Relaxed point defects in BiCa2AsO6 (Cmc21)

Each is one defect in a periodic cell, named by the atoms that it adds and removes. Nearby atoms may have rearranged, and its site needn't be the most stable one. Unless it was free, the lattice is the bulk crystal's, which may come from another functional.

Bi in place of one As atom (As7Bi9Ca16O48, charge -1, atomic moments summing to 0.8 μB), relaxed in r2SCAN:
80
Lattice="-8.872 0 5.5524 -8.872 0 -5.5524 0 -11.9262 0" pbc="T T T"
As -8.867 -3.834 -5.217
O -8.878 -8.48 -4.781
O -10.259 -3.077 -4.589
O -7.472 -3.085 -4.587
O -8.871 -5.397 -4.502
O -10.24 -11.869 -4.106
O -7.51 -11.878 -4.103
Bi -13.273 -7.051 -2.776
Bi -4.452 -7.051 -2.78
Bi -8.881 -1.085 -2.781
Ca -11.579 -10.657 -2.669
Ca -6.166 -10.683 -2.662
Bi -8.858 -8.047 -2.658
Ca -10.587 -4.701 -2.646
Ca -7.152 -4.714 -2.64
As -13.297 -2.177 -2.452
As -4.44 -2.177 -2.455
O -14.681 -2.935 -1.813
O -11.9 -2.907 -1.81
O -5.817 -2.937 -1.806
O -3.039 -2.907 -1.819
O -13.307 -0.612 -1.754
O -4.46 -0.612 -1.758
O -10.448 -8.918 -1.659
O -7.335 -8.985 -1.607
O -8.859 -6.276 -1.506
O -13.365 -9.743 -1.359
O -4.389 -9.741 -1.364
O -14.662 -5.994 -1.354
O -3.076 -5.981 -1.359
O -11.981 -5.96 -1.322
O -5.759 -5.983 -1.318
O -8.866 -3.592 -1.345
O -7.526 -0.073 -1.335
O -10.224 -0.048 -1.342
Bi -8.864 -10.802 -0.042
Ca -15.978 -7.283 -0.04
Ca -1.769 -7.278 -0.042
Ca -10.635 -7.231 0.047
Bi -13.357 -4.88 0.017
Bi -4.393 -4.883 0.015
Ca -7.108 -7.239 0.058
Ca -15.07 -1.27 0.071
Ca -2.675 -1.263 0.073
Ca -11.563 -1.235 0.073
Ca -6.176 -1.244 0.076
As -13.331 -9.76 0.332
As -4.42 -9.763 0.328
As -8.867 -3.717 0.346
O -13.297 -11.332 1.016
O -4.447 -11.338 1.007
O -14.728 -9.032 0.978
O -11.967 -8.988 0.991
O -5.78 -8.996 0.999
O -3.023 -9.032 0.967
O -10.27 -2.985 0.983
O -7.462 -2.993 0.987
O -8.87 -5.25 1.109
O -8.876 -8.142 1.336
O -10.227 -11.866 1.427
O -7.518 -11.869 1.426
O -3.028 -5.956 1.447
O -11.986 -5.915 1.443
O -5.751 -5.922 1.448
O -13.314 -2.198 1.403
O -4.426 -2.199 1.407
O -14.712 -5.964 1.45
Bi -8.878 -1.074 2.748
Ca -11.563 -10.678 2.826
Ca -6.183 -10.687 2.831
Ca -10.615 -4.686 2.822
Ca -7.124 -4.697 2.825
As -8.876 -8.145 3.028
O -10.285 -8.885 3.625
O -7.476 -8.901 3.627
O -8.869 -6.581 3.726
O -8.867 -3.812 4.195
O -10.261 -0.077 4.187
O -7.489 -0.087 4.188
Bi -8.872 -10.851 5.528

As in place of one O atom (As9Bi8Ca16O47, charge +1), loosely relaxed in r2SCAN:
80
Lattice="-8.872 0 5.5524 -8.872 0 -5.5524 0 -11.9262 0" pbc="T T T"
Bi -8.841 -10.959 -5.376
As -8.864 -3.788 -5.318
O -8.867 -5.343 -4.606
O -8.878 -8.161 -4.184
O -10.463 -11.924 -4.134
As -7.413 -0.839 -3.027
Bi -4.435 -6.978 -2.775
Ca -11.553 -10.546 -2.7
Ca -6.008 -10.346 -2.693
Ca -10.59 -4.945 -2.734
Ca -7.065 -4.607 -2.741
Bi -9.928 -1.52 -2.692
As -8.843 -8.09 -2.493
As -13.343 -2.294 -2.532
As -4.382 -2.172 -2.479
O -12.13 -3.343 -1.988
O -7.402 -8.739 -1.862
O -10.163 -8.904 -1.789
O -8.907 -6.521 -1.818
O -4.387 -0.603 -1.777
O -5.631 -3.032 -1.71
O -13.135 -0.809 -1.693
O -8.898 -3.751 -1.46
O -7.327 -11.747 -1.444
O -13.319 -9.78 -1.413
O -14.682 -5.964 -1.36
O -3.065 -5.952 -1.361
O -4.337 -9.66 -1.344
O -11.976 -6.137 -1.323
O -5.778 -5.941 -1.337
O -10.271 -11.862 -1.209
Ca -14.938 -1.369 -0.063
Ca -2.755 -1.245 -0.075
Bi -8.851 -10.769 0.005
Ca -1.766 -7.25 0.014
Ca -7.128 -7.152 0.04
Bi -13.276 -4.896 -0.049
Bi -4.412 -4.857 0.009
Ca -6.163 -1.232 0.035
Ca -16.002 -7.176 0.051
Ca -10.606 -7.239 0.085
As -8.884 -3.745 0.244
As -13.293 -9.756 0.277
As -4.434 -9.722 0.349
Ca -11.605 -1.113 0.255
O -14.681 -8.988 0.901
O -11.892 -9.036 0.913
O -5.835 -8.946 0.923
O -8.899 -5.312 0.943
O -16.348 -3.021 0.853
O -10.267 -2.966 0.859
O -7.491 -3.004 0.871
O -1.395 -3.036 0.869
O -13.329 -11.309 1.01
O -4.516 -11.286 1.026
O -3.035 -9.014 1.01
O -4.439 -2.15 1.336
O -7.506 -11.873 1.415
O -8.84 -8.188 1.375
O -3.098 -6.031 1.42
O -14.661 -5.901 1.432
O -11.94 -5.926 1.426
O -5.803 -5.893 1.423
O -13.305 -2.249 1.382
O -10.169 -11.784 1.513
Ca -6.228 -10.6 2.824
Bi -4.502 -7.07 2.755
Ca -10.616 -4.673 2.789
Ca -7.163 -4.707 2.795
Bi -8.832 -1.049 2.802
Ca -11.476 -10.569 2.889
As -8.84 -8.108 3.074
O -11.778 -2.818 3.626
O -5.971 -2.847 3.605
O -7.472 -8.86 3.745
O -10.24 -8.82 3.728
O -8.836 -6.523 3.716
O -8.887 -3.739 4.099
O -10.147 -11.894 4.267
O -7.453 -0.023 4.319

As in place of one O atom (As9Bi8Ca16O47, charge +3), loosely relaxed in r2SCAN:
80
Lattice="-8.872 0 5.5524 -8.872 0 -5.5524 0 -11.9262 0" pbc="T T T"
As -8.823 -3.75 -5.218
O -8.951 -5.34 -4.542
O -10.085 -2.842 -4.521
As -10.44 -9.348 -4.371
O -10.622 -11.081 -4.324
O -7.587 -0.141 -4.1
Bi -13.315 -7.034 -2.757
Ca -6.21 -10.714 -2.704
As -8.579 -7.994 -2.658
Bi -4.421 -6.997 -2.714
Ca -6.985 -4.628 -2.717
O -10.299 -8.997 -2.619
Ca -10.568 -4.805 -2.632
Bi -8.634 -1.314 -2.593
Ca -11.836 -11.023 -2.377
As -13.179 -2.29 -2.423
As -4.341 -2.103 -2.416
O -14.6 -3.026 -1.868
O -11.812 -3.056 -1.769
O -5.745 -2.844 -1.787
O -2.923 -2.775 -1.762
O -7.596 -9.015 -1.685
O -4.343 -0.53 -1.729
O -9.022 -6.74 -1.564
O -13.166 -0.78 -1.597
O -4.483 -9.758 -1.388
O -3.174 -5.749 -1.373
O -8.758 -3.774 -1.381
O -10.133 -0.218 -1.437
O -13.445 -9.766 -1.349
O -14.67 -6.04 -1.3
O -11.979 -6.041 -1.295
O -5.846 -5.993 -1.292
O -7.42 -0.141 -1.273
Bi -17.313 -10.901 -0.2
Ca -1.747 -6.746 -0.111
Bi -8.859 -10.876 -0.036
Ca -15.976 -7.194 0.05
Bi -13.316 -4.895 0.019
Ca -2.567 -1.19 0.023
Ca -10.657 -7.198 0.149
Ca -7.235 -7.183 0.11
Bi -4.576 -4.809 0.075
Ca -14.925 -1.395 0.075
Ca -11.458 -1.425 0.092
Ca -6.06 -1.273 0.172
As -4.639 -9.782 0.273
As -8.733 -3.831 0.321
As -13.438 -9.758 0.35
O -12.031 -8.988 0.919
O -5.982 -9.009 0.918
O -3.306 -8.815 0.925
O -16.216 -3.165 0.943
O -14.879 -9.069 0.959
O -8.828 -5.383 1.02
O -7.33 -3.107 0.951
O -10.083 -3.021 0.976
O -13.393 -11.306 1.076
O -4.532 -11.266 1.096
O -10.228 -11.92 1.411
O -7.545 -11.86 1.408
O -8.946 -8.246 1.428
O -13.197 -2.214 1.449
O -4.238 -2.107 1.449
O -14.659 -5.979 1.467
O -5.829 -5.955 1.487
O -11.951 -5.896 1.477
O -3.123 -5.845 1.454
Bi -8.839 -1.153 2.694
Ca -11.56 -10.672 2.815
Ca -6.252 -10.558 2.752
Ca -10.655 -4.547 2.782
Ca -7.131 -4.74 2.896
As -8.998 -8.145 3.111
O -7.657 -8.985 3.786
O -10.45 -8.755 3.751
O -8.852 -6.577 3.793
O -7.253 -0.174 4.112
O -9.992 -11.921 4.214
O -8.879 -3.761 4.198

As in place of one O atom (As9Bi8Ca16O47, charge +5), loosely relaxed in r2SCAN:
80
Lattice="-8.872 0 5.5524 -8.872 0 -5.5524 0 -11.9262 0" pbc="T T T"
As -8.857 -3.826 -5.263
O -10.281 -3.088 -4.594
O -8.798 -5.356 -4.541
O -7.649 -2.89 -4.458
O -8.871 -8.118 -4.086
O -10.211 -0.192 -3.942
O -7.608 -0.204 -3.292
As -9.005 -11.078 -3.061
Bi -9.255 -1.993 -2.848
Ca -11.795 -10.59 -2.69
Ca -6.038 -10.492 -2.727
Bi -13.367 -7.043 -2.702
Bi -4.376 -7.019 -2.703
Ca -10.558 -5.009 -2.623
Ca -7.03 -4.763 -2.602
As -13.068 -2.108 -2.482
As -4.502 -2.129 -2.456
As -8.919 -8.171 -2.397
O -11.535 -2.753 -1.979
O -10.352 -8.868 -1.763
O -5.888 -2.854 -1.779
O -3.071 -2.818 -1.838
O -13.041 -0.554 -1.751
O -4.532 -0.543 -1.762
O -7.604 -9.05 -1.699
O -8.848 -6.617 -1.684
O -14.389 -2.872 -1.731
O -9.612 -11.809 -1.487
O -13.446 -9.708 -1.393
O -4.423 -9.666 -1.359
O -14.683 -5.952 -1.256
O -11.984 -6.036 -1.269
O -5.729 -6.017 -1.254
O -3.026 -5.985 -1.276
O -8.832 -3.834 -1.304
Ca -2.697 -1.247 -0.041
Ca -1.783 -7.265 0.136
Ca -10.672 -7.229 0.119
Ca -7.114 -7.148 0.138
Bi -13.282 -4.884 0.077
Bi -4.378 -4.89 0.079
Ca -11.601 -1.326 0.131
Ca -6.087 -1.298 0.125
Ca -15.044 -1.236 0.084
Ca -15.991 -7.147 0.174
Bi -9.06 -10.525 0.262
As -13.372 -9.75 0.292
As -4.449 -9.727 0.33
As -8.821 -3.779 0.409
O -11.893 -9.145 0.895
O -13.479 -11.324 0.989
O -4.496 -11.31 1.011
O -3.014 -9.092 0.99
O -14.704 -8.964 1.007
O -5.83 -8.971 0.977
O -10.192 -2.957 1.007
O -7.46 -2.949 1.02
O -8.814 -5.319 1.116
O -7.599 -11.806 1.226
O -10.323 -11.851 1.375
O -8.89 -8.182 1.448
O -13.363 -2.168 1.403
O -4.343 -2.145 1.391
O -3.079 -5.995 1.501
O -14.611 -5.894 1.516
O -11.907 -5.918 1.502
O -5.775 -5.879 1.506
Bi -8.899 -1.121 2.632
Ca -6.196 -10.634 2.731
Ca -11.705 -10.703 2.816
Ca -10.622 -4.674 2.892
Ca -6.981 -4.581 2.887
As -8.896 -8.112 3.134
O -10.204 -9.044 3.779
O -7.586 -9.018 3.794
O -8.913 -6.605 3.876
O -10.233 -11.913 4.114
O -8.801 -3.678 4.171
O -7.503 -0.004 4.153
Bi -8.894 -10.571 5.064

As in place of one O atom (As9Bi8Ca16O47, charge -3), loosely relaxed in r2SCAN:
80
Lattice="-8.872 0 5.5524 -8.872 0 -5.5524 0 -11.9262 0" pbc="T T T"
As -8.79 -3.866 -5.297
O -10.199 -3.132 -4.697
O -8.8 -5.433 -4.603
O -7.429 -3.112 -4.635
As -8.758 -8.742 -4.222
O -10.313 -0.117 -4.089
O -7.558 -0.066 -4.13
Ca -6.416 -10.441 -2.822
Bi -13.263 -6.924 -2.786
Ca -10.782 -4.445 -2.757
Ca -11.374 -10.469 -2.726
Ca -7.192 -4.799 -2.716
Bi -8.873 -1.087 -2.714
As -13.275 -1.745 -2.563
As -4.434 -2.255 -2.483
As -8.857 -8.159 -2.118
O -5.88 -2.988 -1.964
O -3.069 -3.096 -1.913
O -11.879 -2.657 -1.884
O -14.572 -2.737 -1.835
O -4.393 -0.735 -1.711
O -3.018 -6.134 -1.479
O -7.481 -11.918 -1.352
O -4.566 -9.768 -1.372
O -13.178 -9.634 -1.359
O -10.277 -8.848 -1.391
O -8.84 -6.573 -1.441
O -5.903 -6.112 -1.422
O -14.612 -5.782 -1.427
O -8.937 -3.816 -1.426
O -10.165 -11.86 -1.343
O -7.519 -8.933 -1.314
O -11.92 -5.87 -1.349
O -13.336 -0.445 -1.29
Bi -0.124 -11.108 -0.075
Ca -15.925 -7.031 -0.111
Bi -4.441 -4.813 -0.083
Ca -1.846 -7.218 0.003
Bi -13.264 -4.704 -0.022
Ca -6.113 -1.294 0.046
Ca -11.571 -1.209 -0.008
Bi -8.804 -10.796 0.06
Ca -10.607 -7.128 0.147
Ca -2.807 -1.467 0.132
Ca -15.019 -1.307 0.051
Ca -7.115 -7.178 0.199
As -4.541 -9.773 0.326
As -13.217 -9.63 0.343
As -8.947 -3.8 0.267
O -14.57 -8.733 0.839
O -7.574 -2.973 0.83
O -4.542 -2.802 0.802
O -3.146 -8.988 0.915
O -10.352 -3.075 0.876
O -4.481 -11.344 1.016
O -11.824 -8.963 1.054
O -5.872 -9.031 1.08
O -8.867 -5.306 1.074
O -13.398 -11.107 1.199
O -8.891 -8.154 1.446
O -3.042 -5.857 1.418
O -14.643 -5.778 1.359
O -11.979 -5.826 1.401
O -5.762 -5.839 1.433
O -13.262 -2.145 1.382
O -10.238 -11.903 1.456
O -7.471 -0.001 1.467
Bi -13.356 -7.012 2.702
Ca -6.882 -4.345 2.711
Bi -8.89 -1.178 2.694
Ca -10.556 -4.799 2.841
Ca -11.667 -10.805 2.888
Ca -6.099 -10.764 2.954
As -8.88 -8.261 3.134
O -10.224 -9.124 3.718
O -7.424 -8.927 3.708
O -8.963 -6.713 3.853
O -8.765 -3.854 4.11
O -10.349 -0.35 4.171
O -7.542 -0.21 4.156

As in place of one O atom (As9Bi8Ca16O47, charge +2, atomic moments summing to 0.6 μB), loosely relaxed in r2SCAN:
80
Lattice="-8.872 0 5.5524 -8.872 0 -5.5524 0 -11.9262 0" pbc="T T T"
As -8.88 -3.787 -5.313
O -7.518 -2.993 -4.662
O -8.876 -5.34 -4.599
O -10.246 -11.901 -4.18
O -8.874 -8.164 -4.177
As -7.414 -0.878 -2.928
Bi -4.459 -6.98 -2.773
Ca -11.484 -10.541 -2.735
Ca -5.994 -10.337 -2.703
Ca -10.608 -4.93 -2.711
Ca -7.11 -4.639 -2.723
Bi -9.949 -1.563 -2.713
As -8.832 -8.091 -2.486
As -13.344 -2.28 -2.505
As -4.414 -2.154 -2.479
O -7.393 -8.749 -1.859
O -12.1 -3.263 -1.901
O -10.142 -8.908 -1.767
O -8.894 -6.517 -1.817
O -5.764 -2.911 -1.758
O -4.381 -0.58 -1.795
O -13.189 -0.767 -1.704
O -7.291 -11.8 -1.432
O -13.26 -9.779 -1.428
O -4.318 -9.661 -1.358
O -14.691 -5.96 -1.358
O -8.933 -3.71 -1.439
O -11.983 -6.121 -1.318
O -3.074 -5.971 -1.35
O -5.79 -5.932 -1.335
O -10.25 -11.901 -1.243
Ca -14.977 -1.371 -0.073
Ca -2.744 -1.223 -0.062
Bi -8.861 -10.785 0.009
Ca -7.109 -7.181 0.049
Ca -1.749 -7.215 0.033
Bi -13.288 -4.891 -0.036
Bi -4.417 -4.872 0.018
Ca -15.993 -7.168 0.068
Ca -10.604 -7.218 0.093
Ca -6.131 -1.252 0.098
Ca -11.636 -1.139 0.212
As -13.27 -9.745 0.261
As -4.389 -9.736 0.334
As -8.908 -3.732 0.267
O -14.663 -8.982 0.878
O -11.869 -9.034 0.914
O -5.792 -8.984 0.933
O -8.915 -5.305 0.949
O -10.278 -2.95 0.909
O -7.516 -2.987 0.897
O -1.423 -3.047 0.86
O -13.313 -11.296 1.004
O -4.43 -11.309 1.009
O -2.976 -9.032 0.974
O -7.493 -11.876 1.429
O -8.856 -8.24 1.395
O -3.11 -6.011 1.43
O -14.675 -5.884 1.441
O -11.957 -5.923 1.436
O -5.809 -5.904 1.427
O -13.341 -2.218 1.383
O -4.398 -2.166 1.362
O -10.174 -11.805 1.461
Bi -8.842 -1.07 2.746
Ca -11.527 -10.578 2.809
Ca -6.162 -10.635 2.833
Bi -4.51 -7.067 2.773
Ca -10.642 -4.672 2.802
Ca -7.168 -4.708 2.793
As -8.799 -8.153 3.088
O -5.977 -2.847 3.602
O -7.399 -8.865 3.737
O -8.872 -6.577 3.731
O -11.864 -2.865 3.674
O -10.109 -8.983 3.83
O -8.888 -3.745 4.104
O -10.23 -11.883 4.174
O -7.518 0 4.337
Bi -8.992 -10.755 5.442

As in place of one O atom (As9Bi8Ca16O47, charge +4, atomic moments summing to 0.7 μB), loosely relaxed in r2SCAN:
80
Lattice="-8.872 0 5.5524 -8.872 0 -5.5524 0 -11.9262 0" pbc="T T T"
As -8.878 -3.729 -5.214
O -8.811 -5.301 -4.553
O -10.322 -3.053 -4.553
O -7.618 -2.85 -4.466
O -8.89 -8.097 -4.105
O -10.127 -0.152 -3.974
As -8.796 -10.99 -3.397
O -7.617 -0.238 -2.815
Bi -13.349 -7.069 -2.706
Bi -4.39 -7 -2.716
Ca -10.548 -4.979 -2.678
Ca -11.649 -10.68 -2.595
Ca -5.968 -10.516 -2.648
Ca -7.058 -4.698 -2.64
Bi -9.434 -1.844 -2.592
As -13.149 -2.151 -2.47
As -8.887 -8.142 -2.409
As -4.496 -2.121 -2.437
O -11.625 -2.788 -1.939
O -7.502 -8.941 -1.778
O -14.464 -2.953 -1.751
O -3.037 -2.77 -1.845
O -10.291 -8.869 -1.742
O -8.852 -6.578 -1.716
O -5.831 -2.9 -1.728
O -13.185 -0.603 -1.738
O -4.552 -0.536 -1.747
O -13.418 -9.764 -1.41
O -4.344 -9.652 -1.321
O -14.665 -5.992 -1.258
O -11.965 -6.017 -1.295
O -5.744 -5.983 -1.278
O -3.044 -5.965 -1.287
O -8.853 -3.816 -1.278
O -10.123 -0.194 -1.236
Ca -15.047 -1.302 0.032
Ca -2.686 -1.225 -0.008
Bi -9.091 -10.73 0.101
Ca -10.661 -7.223 0.099
Ca -7.066 -7.229 0.076
Ca -1.766 -7.247 0.092
Bi -13.282 -4.893 0.053
Bi -4.406 -4.897 0.09
Ca -6.102 -1.359 0.109
Ca -16.001 -7.137 0.167
Ca -11.642 -1.256 0.193
As -13.4 -9.773 0.28
As -4.333 -9.748 0.369
As -8.84 -3.784 0.432
O -11.954 -9.102 0.889
O -13.458 -11.338 1.009
O -4.404 -11.339 1.024
O -2.887 -9.132 1.011
O -14.774 -9.029 0.961
O -5.714 -8.981 0.999
O -7.447 -3.017 1.044
O -10.183 -2.914 1.033
O -8.887 -5.326 1.129
O -7.592 -11.89 1.187
O -8.868 -8.203 1.321
O -13.401 -2.186 1.424
O -4.363 -2.166 1.399
O -10.303 -11.802 1.485
O -3.082 -6.022 1.48
O -14.628 -5.884 1.505
O -11.916 -5.904 1.497
O -5.792 -5.93 1.502
Ca -6.157 -10.68 2.681
Bi -8.91 -1.124 2.675
Ca -11.638 -10.599 2.823
Ca -7.067 -4.686 2.908
Ca -10.633 -4.644 2.904
As -8.87 -8.053 3.003
O -7.552 -8.963 3.646
O -10.247 -8.853 3.655
O -8.82 -6.541 3.758
O -7.475 -11.922 4.148
O -10.232 -11.903 4.151
O -8.838 -3.626 4.201
Bi -8.848 -10.486 4.96

As in place of one Ca atom (As9Bi8Ca15O48, charge +1), loosely relaxed in r2SCAN:
80
Lattice="-8.872 0 5.5524 -8.872 0 -5.5524 0 -11.9262 0" pbc="T T T"
As -8.915 -3.754 -5.222
O -7.493 -3.065 -4.581
O -10.298 -2.968 -4.608
O -8.981 -5.292 -4.476
O -10.199 -11.839 -4.132
O -7.507 -11.848 -4.093
O -8.977 -8.351 -4.058
Bi -8.873 -1.072 -2.798
Ca -11.469 -10.599 -2.732
Bi -4.341 -7.085 -2.667
Ca -10.623 -4.66 -2.741
Ca -7.187 -4.748 -2.703
Ca -6.179 -10.728 -2.622
As -4.459 -2.18 -2.47
As -8.871 -8.186 -2.397
As -13.362 -2.247 -2.432
O -7.454 -8.906 -1.766
O -8.834 -6.586 -1.762
O -14.7 -3.103 -1.808
O -11.976 -2.992 -1.758
O -5.832 -2.972 -1.846
O -3.062 -2.904 -1.815
O -4.497 -0.613 -1.774
O -10.26 -8.866 -1.662
O -13.4 -0.706 -1.69
O -13.258 -9.75 -1.448
O -4.398 -9.669 -1.381
O -11.998 -5.952 -1.36
O -8.879 -3.756 -1.404
O -10.237 -0.037 -1.352
O -5.73 -6 -1.347
O -3.027 -6.011 -1.304
O -7.533 -0.081 -1.31
O -14.709 -6.277 -1.138
Bi -8.881 -10.855 0.015
Bi -17.722 -10.789 -0.009
Bi -4.39 -4.87 0.016
Bi -13.254 -4.849 -0.033
Ca -11.545 -1.287 0.037
Ca -10.58 -7.155 0.067
Ca -7.109 -7.247 0.066
Ca -1.511 -7.165 0.06
As -15.664 -7.137 0.138
Ca -15.106 -1.271 0.082
Ca -6.24 -1.339 0.076
Ca -2.718 -1.183 0.07
As -13.279 -9.632 0.23
As -4.385 -9.716 0.318
As -8.89 -3.814 0.29
O -14.677 -8.704 0.698
O -11.928 -8.893 0.932
O -8.913 -5.395 0.947
O -10.296 -3.086 0.921
O -4.37 -11.283 1.006
O -5.765 -8.967 0.975
O -3.027 -8.915 0.974
O -7.497 -3.117 0.973
O -13.443 -11.101 1.069
O -8.887 -8.198 1.305
O -10.27 -11.888 1.432
O -14.833 -6.125 1.388
O -3.026 -5.96 1.414
O -13.31 -2.175 1.38
O -4.454 -2.207 1.428
O -5.73 -5.952 1.514
O -12.053 -5.854 1.474
O -7.54 -0.012 1.454
Bi -4.318 -7.164 2.66
Ca -6.186 -10.709 2.823
Ca -11.531 -10.594 2.822
Ca -10.616 -4.666 2.844
Bi -8.926 -1.079 2.805
Ca -7.211 -4.823 2.861
As -8.842 -8.115 3.006
O -7.46 -8.909 3.57
O -8.903 -6.497 3.56
O -10.241 -8.816 3.702
O -10.249 -11.896 4.211
O -8.889 -3.768 4.189
O -7.541 -0.062 4.223

As in place of one Bi atom (As9Bi7Ca16O48, charge +2), loosely relaxed in r2SCAN:
80
Lattice="-8.872 0 5.5524 -8.872 0 -5.5524 0 -11.9262 0" pbc="T T T"
As -8.875 -11.673 -5.527
As -8.873 -3.715 -5.236
O -10.243 -2.927 -4.584
O -7.502 -2.93 -4.584
O -8.874 -5.264 -4.517
O -10.092 -11.827 -4.26
O -7.654 -11.824 -4.262
O -8.874 -8.167 -4.168
Ca -11.534 -10.551 -2.787
Ca -6.211 -10.552 -2.785
Bi -13.306 -7.054 -2.756
Bi -4.439 -7.051 -2.758
Ca -10.635 -4.717 -2.718
Ca -7.113 -4.719 -2.717
Bi -8.874 -1.172 -2.606
As -8.874 -8.111 -2.483
As -13.329 -2.189 -2.465
As -4.419 -2.188 -2.464
O -10.241 -8.884 -1.804
O -7.507 -8.884 -1.806
O -8.874 -6.543 -1.786
O -14.713 -2.936 -1.809
O -11.898 -2.865 -1.833
O -5.851 -2.866 -1.834
O -3.033 -2.932 -1.808
O -13.392 -0.621 -1.763
O -4.358 -0.619 -1.763
O -13.271 -9.763 -1.41
O -4.475 -9.761 -1.409
O -8.873 -3.586 -1.383
O -10.235 -0.023 -1.381
O -7.513 -0.023 -1.381
O -14.653 -6.018 -1.31
O -11.954 -5.997 -1.325
O -5.792 -5.999 -1.325
O -3.094 -6.016 -1.309
Bi -8.873 -10.759 -0.022
Bi -13.313 -4.901 0.025
Bi -4.436 -4.895 0.023
Ca -11.627 -1.203 0.047
Ca -6.12 -1.203 0.046
Ca -15.981 -7.287 0.058
Ca -1.764 -7.283 0.058
Ca -10.634 -7.237 0.067
Ca -7.113 -7.239 0.067
Ca -14.949 -1.322 0.056
Ca -2.797 -1.319 0.056
As -13.269 -9.788 0.286
As -4.476 -9.786 0.287
As -8.873 -3.707 0.319
O -11.843 -9.114 0.922
O -5.905 -9.115 0.924
O -14.625 -9.002 0.946
O -3.122 -8.998 0.947
O -13.35 -11.361 0.98
O -4.392 -11.36 0.98
O -8.873 -5.272 0.973
O -10.207 -2.887 1.013
O -7.539 -2.886 1.015
O -10.225 -11.88 1.442
O -7.522 -11.881 1.443
O -8.873 -8.179 1.377
O -13.281 -2.213 1.396
O -4.466 -2.212 1.395
O -14.666 -5.943 1.454
O -11.948 -5.944 1.457
O -5.797 -5.945 1.457
O -3.083 -5.94 1.453
Bi -8.874 -1.217 2.541
Ca -11.534 -10.588 2.868
Ca -6.213 -10.59 2.869
Ca -10.62 -4.757 2.891
Ca -7.129 -4.76 2.889
As -8.875 -8.14 3.082
O -10.28 -8.853 3.715
O -7.476 -8.862 3.72
O -8.872 -6.549 3.737
O -8.873 -3.699 4.171
O -10.104 -0.009 4.359
O -7.644 -0.017 4.36

As in place of one Bi atom (As9Bi7Ca16O48, charge +1, atomic moments summing to 0.8 μB), loosely relaxed in r2SCAN:
80
Lattice="-8.872 0 5.5524 -8.872 0 -5.5524 0 -11.9262 0" pbc="T T T"
As -8.874 -3.747 -5.228
O -10.254 -2.981 -4.576
O -7.494 -2.983 -4.576
O -8.874 -5.303 -4.518
O -10.11 -11.847 -4.253
O -7.636 -11.847 -4.253
O -8.874 -8.156 -4.168
Ca -11.522 -10.584 -2.795
Ca -6.224 -10.585 -2.794
Bi -13.306 -7.043 -2.76
Bi -4.44 -7.045 -2.756
Ca -10.618 -4.707 -2.705
Ca -7.129 -4.708 -2.707
Bi -8.873 -1.107 -2.713
As -8.873 -8.117 -2.481
As -13.334 -2.185 -2.462
As -4.415 -2.183 -2.462
O -10.256 -8.873 -1.825
O -7.491 -8.874 -1.825
O -8.873 -6.556 -1.77
O -14.721 -2.937 -1.818
O -11.916 -2.887 -1.83
O -5.831 -2.888 -1.83
O -3.027 -2.934 -1.818
O -13.38 -0.621 -1.756
O -4.37 -0.619 -1.755
O -13.266 -9.755 -1.405
O -4.481 -9.755 -1.404
O -8.873 -3.661 -1.381
O -10.237 -0.023 -1.382
O -7.51 -0.023 -1.382
O -14.664 -6.009 -1.317
O -11.955 -5.997 -1.323
O -5.793 -5.997 -1.324
O -3.082 -6.007 -1.318
As -0.002 -11.369 0.002
Bi -8.873 -10.8 -0.022
Bi -13.318 -4.901 0.02
Bi -4.431 -4.905 0.02
Ca -15.991 -7.276 0.058
Ca -1.756 -7.273 0.057
Ca -10.623 -7.233 0.066
Ca -7.123 -7.235 0.065
Ca -15.008 -1.302 0.055
Ca -2.74 -1.301 0.056
Ca -11.598 -1.232 0.053
Ca -6.149 -1.232 0.054
As -13.264 -9.779 0.291
As -4.482 -9.778 0.291
As -8.873 -3.727 0.318
O -11.846 -9.091 0.933
O -5.9 -9.092 0.933
O -14.629 -8.993 0.937
O -3.118 -8.991 0.938
O -13.333 -11.346 0.99
O -4.41 -11.346 0.989
O -8.873 -5.297 0.993
O -10.241 -2.955 0.987
O -7.505 -2.956 0.987
O -8.873 -8.165 1.377
O -13.297 -2.201 1.397
O -4.45 -2.202 1.397
O -10.228 -11.883 1.46
O -7.52 -11.883 1.46
O -14.671 -5.943 1.456
O -11.952 -5.946 1.454
O -5.796 -5.946 1.454
O -3.075 -5.94 1.456
Bi -8.874 -1.147 2.666
Ca -11.535 -10.62 2.889
Ca -6.212 -10.621 2.89
Ca -10.606 -4.736 2.862
Ca -7.142 -4.738 2.863
As -8.873 -8.128 3.078
O -7.471 -8.852 3.707
O -10.278 -8.849 3.705
O -8.873 -6.548 3.752
O -8.875 -3.717 4.181
O -10.116 -0.022 4.34
O -7.632 -0.024 4.341
